Relaxed structures: P63/mmc Ti2AlC(0001) on F-43m ScAuSn(110)

11 cells of Ti2AlC(0001) on 3 of ScAuSn(110), with [5-4-10] along [1-1-2]; the film is strained by +3.0% and −3.4% in the plane and +0.2% along its normal. The learned potential PET-MAD placed the film on the substrate, for up to three pairs of terminations. DFT then relaxed up to 6 Å on each side of the interface, with the rest of the substrate held and the rest of the film rigid, and the same atoms of each slab alone.

The interface (22 Al, 30 Au, 22 C, 30 Sc, 30 Sn and 44 Ti atoms), relaxed in r2SCAN+rVV10:
178
Lattice="4.5607 6.4499 0 -9.1215 6.4499 0 0 0 48" pbc="T T F"
Sn -6.846 6.58 6.714
Sn -2.285 6.579 6.714
Sn 2.275 6.58 6.714
Sc -2.281 3.28 7.045
Sc 2.279 3.28 7.045
Au -4.562 4.958 6.995
Au -0.001 4.958 6.995
Sc -2.281 9.73 7.045
Au -4.562 11.408 6.995
Sc 0.002 0.005 9.211
Sn -0.001 3.204 9.222
Sc -4.559 6.455 9.211
Sc 0.002 6.455 9.211
Au -6.84 8.026 9.238
Au -2.279 8.026 9.238
Au 2.281 8.026 9.238
Sn -4.562 9.654 9.222
Sn -0.001 9.654 9.222
Sc -2.28 3.225 11.509
Sc 2.28 3.225 11.509
Au -4.561 4.837 11.509
Au 0 4.837 11.509
Sn -6.841 6.45 11.509
Sn -2.28 6.45 11.509
Sn 2.28 6.45 11.509
Sc -2.28 9.675 11.509
Au -4.561 11.287 11.509
Sc 0 0 13.789
Au -2.28 1.613 13.789
Sn -4.561 3.225 13.789
Sn 0 3.225 13.789
Sc -4.561 6.45 13.789
Sc 0 6.45 13.789
Au -6.841 8.062 13.789
Au -2.28 8.062 13.789
Sn -4.561 9.675 13.789
Sc -2.28 3.225 16.07
Sc 2.28 3.225 16.07
Au -4.561 4.837 16.07
Au 0 4.837 16.07
Sn -6.841 6.45 16.07
Sn -2.28 6.45 16.07
Sn 2.28 6.45 16.07
Sc -2.28 9.675 16.07
Au -4.561 11.287 16.07
Sc 0 0 18.35
Au -2.28 1.613 18.35
Sn -4.561 3.225 18.35
Sn 0 3.225 18.35
Sc -4.561 6.45 18.35
Sc 0 6.45 18.35
Au -6.841 8.062 18.35
Au -2.28 8.062 18.35
Sn -4.561 9.675 18.35
Sc -2.28 3.225 20.63
Sc 2.28 3.225 20.63
Au -4.561 4.837 20.63
Au 0 4.837 20.63
Sn -6.841 6.45 20.63
Sn -2.28 6.45 20.63
Sn 2.28 6.45 20.63
Sc -2.28 9.675 20.63
Au -4.561 11.287 20.63
Sc 0 0 22.911
Au -2.28 1.612 22.911
Sn -4.561 3.225 22.911
Sn 0 3.225 22.911
Sc -4.561 6.45 22.911
Sc 0 6.45 22.911
Au -6.841 8.062 22.911
Au -2.28 8.062 22.911
Sn -4.561 9.675 22.911
Au -4.582 4.823 25.132
Au 0.002 4.817 25.139
Sc -2.291 3.219 25.202
Sn -6.843 6.495 25.214
Sn -2.287 6.451 25.185
Sn 2.265 6.476 25.189
Sc -2.289 9.65 25.214
Au -4.563 11.296 25.157
Sc -6.831 9.654 25.271
Sc -0.067 0.212 27.315
Sc -0.002 6.512 27.322
Sc -4.575 6.451 27.362
Sn -4.577 3.36 27.536
Sn -4.45 9.845 27.537
Sn -0.05 3.447 27.579
Au -2.296 7.979 27.591
Au 2.209 8.106 27.606
Au -6.83 8.073 27.67
Ti -2.123 3.302 29.894
Ti -2.513 6.278 29.949
Ti -0.034 8.005 29.938
Ti -2.915 9.173 29.947
Ti -5.861 10.368 29.949
Ti 0.782 2.098 29.97
Ti -4.985 4.57 30.007
Ti 0.359 5.072 30.001
Ti -7.925 5.697 29.957
Ti 2.843 6.808 29.979
Ti -5.446 7.419 30.017
C -1.021 1.945 31.081
C -3.893 3.136 31.073
C 1.476 3.696 31.081
C -1.417 4.881 31.069
C 1.069 6.648 31.113
C -7.221 7.229 31.143
C -1.82 7.822 31.106
C -4.728 9.01 31.081
C -2.234 10.767 31.055
C -5.14 11.917 31.106
C -4.293 6.088 31.157
Ti -0.317 3.515 32.243
Ti -3.182 4.7 32.245
Ti 1.763 8.227 32.241
Ti -1.116 9.399 32.238
Ti -4.02 10.565 32.242
Ti 0.095 0.592 32.267
Ti 2.183 5.271 32.258
Ti -6.112 5.866 32.278
Ti -0.721 6.456 32.255
Ti -3.608 7.654 32.264
Ti -6.519 8.814 32.262
Al 0.843 2.2 34.524
Al -2.059 3.372 34.524
Al -4.962 4.545 34.524
Al 0.428 5.131 34.524
Al -7.864 5.718 34.524
Al -2.474 6.304 34.524
Al 2.916 6.89 34.524
Al -5.376 7.477 34.524
Al 0.014 8.063 34.524
Al -2.889 9.236 34.524
Al -5.791 10.409 34.524
Ti 0.137 0.625 36.777
Ti -0.278 3.556 36.777
Ti -3.18 4.729 36.777
Ti 2.21 5.315 36.777
Ti -6.083 5.902 36.777
Ti -0.693 6.488 36.777
Ti -3.595 7.661 36.777
Ti 1.795 8.247 36.777
Ti -6.497 8.834 36.777
Ti -1.107 9.42 36.777
Ti -4.01 10.592 36.777
C -0.971 1.986 37.926
C -3.874 3.158 37.926
C 1.516 3.745 37.926
C -1.386 4.918 37.926
C -4.288 6.09 37.926
C 1.102 6.676 37.926
C -7.191 7.263 37.926
C -1.801 7.849 37.926
C -4.703 9.022 37.926
C -2.215 10.781 37.926
C -5.117 11.954 37.926
Ti 0.82 2.176 39.088
Ti -2.083 3.348 39.088
Ti -4.985 4.521 39.088
Ti 0.405 5.107 39.088
Ti -7.887 5.694 39.088
Ti -2.497 6.28 39.088
Ti 2.893 6.866 39.088
Ti -5.399 7.453 39.088
Ti -0.009 8.039 39.088
Ti -2.912 9.212 39.088
Ti -5.814 10.384 39.088
Al 0.108 0.594 41.327
Al -0.306 3.526 41.327
Al -3.209 4.699 41.327
Al 2.181 5.285 41.327
Al -6.111 5.872 41.327
Al -0.721 6.458 41.327
Al -3.623 7.63 41.327
Al 1.767 8.217 41.327
Al -6.526 8.803 41.327
Al -1.136 9.39 41.327
Al -4.038 10.562 41.327

The strained slab of P63/mmc Ti2AlC(0001) alone (22 Al, 22 C and 44 Ti atoms), relaxed in r2SCAN+rVV10:
88
Lattice="4.5607 6.4499 0 -9.1215 6.4499 0 0 0 25.6" pbc="T T F"
Ti 0.763 2.12 7.118
Ti -2.139 3.292 7.118
Ti -5.041 4.465 7.118
Ti 0.349 5.052 7.118
Ti -7.944 5.638 7.118
Ti -2.554 6.224 7.118
Ti 2.836 6.811 7.118
Ti -5.456 7.397 7.118
Ti -0.066 7.983 7.118
Ti -2.968 9.156 7.118
Ti -5.871 10.329 7.118
C -1.025 1.935 8.244
C -3.928 3.107 8.244
C 1.462 3.694 8.244
C -1.44 4.866 8.244
C -4.342 6.039 8.244
C 1.048 6.625 8.244
C -7.245 7.212 8.244
C -1.854 7.798 8.244
C -4.757 8.971 8.244
C -2.269 10.73 8.244
C -5.171 11.902 8.244
Ti 0.084 0.573 9.417
Ti -0.33 3.505 9.417
Ti -3.233 4.678 9.417
Ti 2.158 5.264 9.417
Ti -6.135 5.85 9.417
Ti -0.745 6.437 9.417
Ti -3.647 7.609 9.417
Ti 1.743 8.196 9.417
Ti -6.549 8.782 9.417
Ti -1.159 9.368 9.417
Ti -4.062 10.541 9.417
Al 0.814 2.176 11.682
Al -2.089 3.349 11.682
Al -4.991 4.521 11.682
Al 0.399 5.108 11.682
Al -7.893 5.694 11.682
Al -2.503 6.28 11.682
Al 2.887 6.867 11.682
Al -5.406 7.453 11.682
Al -0.016 8.04 11.682
Al -2.918 9.212 11.682
Al -5.82 10.385 11.682
Ti 0.107 0.601 13.936
Ti -0.307 3.533 13.936
Ti -3.21 4.705 13.936
Ti 2.18 5.292 13.936
Ti -6.112 5.878 13.936
Ti -0.722 6.465 13.936
Ti -3.624 7.637 13.936
Ti 1.766 8.223 13.936
Ti -6.527 8.81 13.936
Ti -1.137 9.396 13.936
Ti -4.039 10.569 13.936
C -1.001 1.962 15.085
C -3.903 3.135 15.085
C 1.487 3.721 15.085
C -1.415 4.894 15.085
C -4.318 6.067 15.085
C 1.072 6.653 15.085
C -7.22 7.239 15.085
C -1.83 7.826 15.085
C -4.732 8.998 15.085
C -2.245 10.757 15.085
C -5.147 11.93 15.085
Ti 0.79 2.152 16.246
Ti -2.112 3.325 16.246
Ti -5.014 4.497 16.246
Ti 0.376 5.084 16.246
Ti -7.917 5.67 16.246
Ti -2.527 6.256 16.246
Ti 2.863 6.843 16.246
Ti -5.429 7.429 16.246
Ti -0.039 8.015 16.246
Ti -2.941 9.188 16.246
Ti -5.843 10.361 16.246
Al 0.079 0.571 18.485
Al -0.336 3.502 18.485
Al -3.238 4.675 18.485
Al 2.152 5.261 18.485
Al -6.14 5.848 18.485
Al -0.75 6.434 18.485
Al -3.653 7.607 18.485
Al 1.737 8.193 18.485
Al -6.555 8.78 18.485
Al -1.165 9.366 18.485
Al -4.067 10.539 18.485

The interface (22 Al, 30 Au, 22 C, 30 Sc, 30 Sn and 44 Ti atoms), relaxed in r2SCAN+rVV10:
178
Lattice="4.5607 6.4499 0 -9.1215 6.4499 0 0 0 48" pbc="T T F"
Sn -6.846 6.58 6.774
Sn -2.285 6.579 6.774
Sn 2.275 6.58 6.774
Sc -2.281 3.28 7.105
Sc 2.279 3.28 7.105
Au -4.562 4.958 7.054
Au -0.001 4.958 7.054
Sc -2.281 9.73 7.105
Au -4.562 11.408 7.054
Sc 0.002 0.005 9.271
Sn -0.001 3.204 9.282
Sc -4.559 6.455 9.271
Sc 0.002 6.455 9.271
Au -6.84 8.026 9.297
Au -2.279 8.026 9.297
Au 2.281 8.026 9.297
Sn -4.562 9.654 9.282
Sn -0.001 9.654 9.282
Sc -2.28 3.225 11.569
Sc 2.28 3.225 11.569
Au -4.561 4.837 11.569
Au 0 4.837 11.569
Sn -6.841 6.45 11.569
Sn -2.28 6.45 11.569
Sn 2.28 6.45 11.569
Sc -2.28 9.675 11.569
Au -4.561 11.287 11.569
Sc 0 0 13.849
Au -2.28 1.613 13.849
Sn -4.561 3.225 13.849
Sn 0 3.225 13.849
Sc -4.561 6.45 13.849
Sc 0 6.45 13.849
Au -6.841 8.062 13.849
Au -2.28 8.062 13.849
Sn -4.561 9.675 13.849
Sc -2.28 3.225 16.13
Sc 2.28 3.225 16.13
Au -4.561 4.837 16.13
Au 0 4.837 16.13
Sn -6.841 6.45 16.13
Sn -2.28 6.45 16.13
Sn 2.28 6.45 16.13
Sc -2.28 9.675 16.13
Au -4.561 11.287 16.13
Sc 0 0 18.41
Au -2.28 1.613 18.41
Sn -4.561 3.225 18.41
Sn 0 3.225 18.41
Sc -4.561 6.45 18.41
Sc 0 6.45 18.41
Au -6.841 8.062 18.41
Au -2.28 8.062 18.41
Sn -4.561 9.675 18.41
Sc -2.28 3.225 20.69
Sc 2.28 3.225 20.69
Au -4.561 4.837 20.69
Au 0 4.837 20.69
Sn -6.841 6.45 20.69
Sn -2.28 6.45 20.69
Sn 2.28 6.45 20.69
Sc -2.28 9.675 20.69
Au -4.561 11.287 20.69
Sc 0 0 22.971
Au -2.28 1.612 22.971
Sn -4.561 3.225 22.971
Sn 0 3.225 22.971
Sc -4.561 6.45 22.971
Sc 0 6.45 22.971
Au -6.841 8.062 22.971
Au -2.28 8.062 22.971
Sn -4.561 9.675 22.971
Au -4.601 4.826 25.21
Au -0.005 4.829 25.189
Sn -2.317 6.426 25.244
Sn 2.281 6.459 25.238
Au -4.54 11.308 25.22
Sc -2.304 3.208 25.257
Sc 2.292 3.242 25.276
Sn -6.835 6.515 25.312
Sc -2.298 9.616 25.269
Sc -0.006 0.089 27.449
Sn -0.1 3.279 27.532
Sc -4.609 6.335 27.538
Sc -0.003 6.349 27.464
Sn -0.106 9.607 27.471
Au -2.324 7.87 27.642
Au 2.214 8.024 27.575
Sn -4.457 9.844 27.598
Au -6.831 8.206 27.749
Al -2.408 2.845 29.846
Al -2.688 5.883 29.801
Al 2.405 6.418 29.763
Al 0.544 1.697 29.93
Al -5.216 4.309 29.889
Al 0.01 4.7 29.916
Al -6.001 6.979 29.933
Al -0.511 7.715 29.928
Al -6.196 9.912 29.891
Al -3.773 11.56 29.866
Al -3.268 8.651 29.956
Ti -0.683 3.035 32.102
Ti -3.579 4.212 32.102
Ti 1.781 4.793 32.081
Ti -6.537 5.369 32.118
Ti -1.121 5.983 32.123
Ti 4.255 6.543 32.066
Ti -4.041 7.115 32.095
Ti 1.365 7.729 32.107
Ti -1.532 8.92 32.121
Ti -4.441 10.044 32.129
Ti -6.919 8.31 32.156
C -1.4 1.459 33.244
C -5.552 11.433 33.248
C 1.084 3.232 33.27
C -1.802 4.403 33.257
C -4.722 5.559 33.256
C 0.676 6.16 33.255
C -7.634 6.735 33.269
C -2.237 7.332 33.267
C -5.132 8.484 33.281
C 0.265 9.098 33.259
C -2.657 10.258 33.273
Ti 0.378 1.65 34.408
Ti -2.506 2.826 34.405
Ti -5.413 3.998 34.414
Ti -0.024 4.591 34.414
Ti -2.933 5.757 34.411
Ti 2.461 6.343 34.4
Ti -5.835 6.917 34.42
Ti -0.438 7.523 34.414
Ti -3.344 8.682 34.419
Ti -6.25 9.867 34.418
Ti -3.775 11.621 34.413
Al -0.755 2.988 36.683
Al -3.657 4.16 36.683
Al 1.733 4.747 36.683
Al -6.559 5.333 36.683
Al -1.169 5.919 36.683
Al 4.221 6.506 36.683
Al -4.072 7.092 36.683
Al 1.318 7.678 36.683
Al -6.974 8.265 36.683
Al -1.584 8.851 36.683
Al -4.486 10.024 36.683
Ti 0.369 1.63 38.945
Ti -2.533 2.803 38.945
Ti -5.436 3.976 38.945
Ti -0.046 4.562 38.945
Ti -2.948 5.735 38.945
Ti 2.442 6.321 38.945
Ti -5.85 6.907 38.945
Ti -0.46 7.494 38.945
Ti -3.363 8.667 38.945
Ti -6.265 9.839 38.945
Ti -3.777 11.598 38.945
C -1.421 1.441 40.096
C 1.066 3.201 40.096
C -1.836 4.373 40.096
C -4.738 5.546 40.096
C 0.652 6.132 40.096
C -7.641 6.719 40.096
C -2.251 7.305 40.096
C -5.153 8.478 40.096
C 0.237 9.064 40.096
C -2.665 10.237 40.096
C -5.567 11.409 40.096
Ti -0.728 3.011 41.249
Ti -3.63 4.184 41.249
Ti 1.76 4.77 41.249
Ti -6.533 5.356 41.249
Ti -1.143 5.943 41.249
Ti 4.247 6.529 41.249
Ti -4.045 7.115 41.249
Ti 1.345 7.702 41.249
Ti -6.947 8.288 41.249
Ti -1.557 8.875 41.249
Ti -4.459 10.047 41.249

The strained slab of P63/mmc Ti2AlC(0001) alone (22 Al, 22 C and 44 Ti atoms), relaxed in r2SCAN+rVV10:
88
Lattice="4.5607 6.4499 0 -9.1215 6.4499 0 0 0 25.6" pbc="T T F"
Al 0.421 1.7 7.108
Al -2.482 2.873 7.108
Al -5.384 4.046 7.108
Al 0.006 4.632 7.108
Al -2.896 5.805 7.108
Al 2.494 6.391 7.108
Al -5.799 6.978 7.108
Al -0.409 7.564 7.108
Al -3.311 8.737 7.108
Al -6.213 9.91 7.108
Al -3.726 11.669 7.108
Ti -0.71 3.047 9.336
Ti -3.612 4.22 9.336
Ti 1.778 4.806 9.336
Ti -6.514 5.392 9.336
Ti -1.124 5.979 9.336
Ti 4.266 6.565 9.336
Ti -4.027 7.151 9.336
Ti 1.363 7.738 9.336
Ti -6.929 8.324 9.336
Ti -1.539 8.91 9.336
Ti -4.441 10.083 9.336
C -1.404 1.479 10.502
C 1.084 3.238 10.502
C -1.819 4.411 10.502
C -4.721 5.584 10.502
C 0.669 6.17 10.502
C -7.623 6.756 10.502
C -2.233 7.343 10.502
C -5.136 8.515 10.502
C 0.254 9.102 10.502
C -2.648 10.274 10.502
C -5.55 11.447 10.502
Ti 0.385 1.667 11.641
Ti -2.517 2.839 11.641
Ti -5.419 4.012 11.641
Ti -0.029 4.598 11.641
Ti -2.932 5.771 11.641
Ti 2.458 6.358 11.641
Ti -5.834 6.944 11.641
Ti -0.444 7.53 11.641
Ti -3.346 8.703 11.641
Ti -6.249 9.876 11.641
Ti -3.761 11.635 11.641
Al -0.749 3.012 13.918
Al -3.652 4.185 13.918
Al 1.738 4.771 13.918
Al -6.554 5.357 13.918
Al -1.164 5.944 13.918
Al 4.226 6.53 13.918
Al -4.066 7.116 13.918
Al 1.324 7.703 13.918
Al -6.969 8.289 13.918
Al -1.579 8.875 13.918
Al -4.481 10.048 13.918
Ti 0.374 1.655 16.179
Ti -2.528 2.827 16.179
Ti -5.43 4 16.179
Ti -0.04 4.586 16.179
Ti -2.943 5.759 16.179
Ti 2.447 6.345 16.179
Ti -5.845 6.932 16.179
Ti -0.455 7.518 16.179
Ti -3.357 8.691 16.179
Ti -6.259 9.864 16.179
Ti -3.772 11.623 16.179
C -1.416 1.466 17.33
C 1.072 3.225 17.33
C -1.831 4.397 17.33
C -4.733 5.57 17.33
C 0.657 6.157 17.33
C -7.635 6.743 17.33
C -2.245 7.329 17.33
C -5.148 8.502 17.33
C 0.242 9.088 17.33
C -2.66 10.261 17.33
C -5.562 11.434 17.33
Ti -0.723 3.035 18.483
Ti -3.625 4.208 18.483
Ti 1.765 4.794 18.483
Ti -6.527 5.381 18.483
Ti -1.137 5.967 18.483
Ti 4.253 6.553 18.483
Ti -4.04 7.14 18.483
Ti 1.35 7.726 18.483
Ti -6.942 8.312 18.483
Ti -1.552 8.899 18.483
Ti -4.454 10.072 18.483
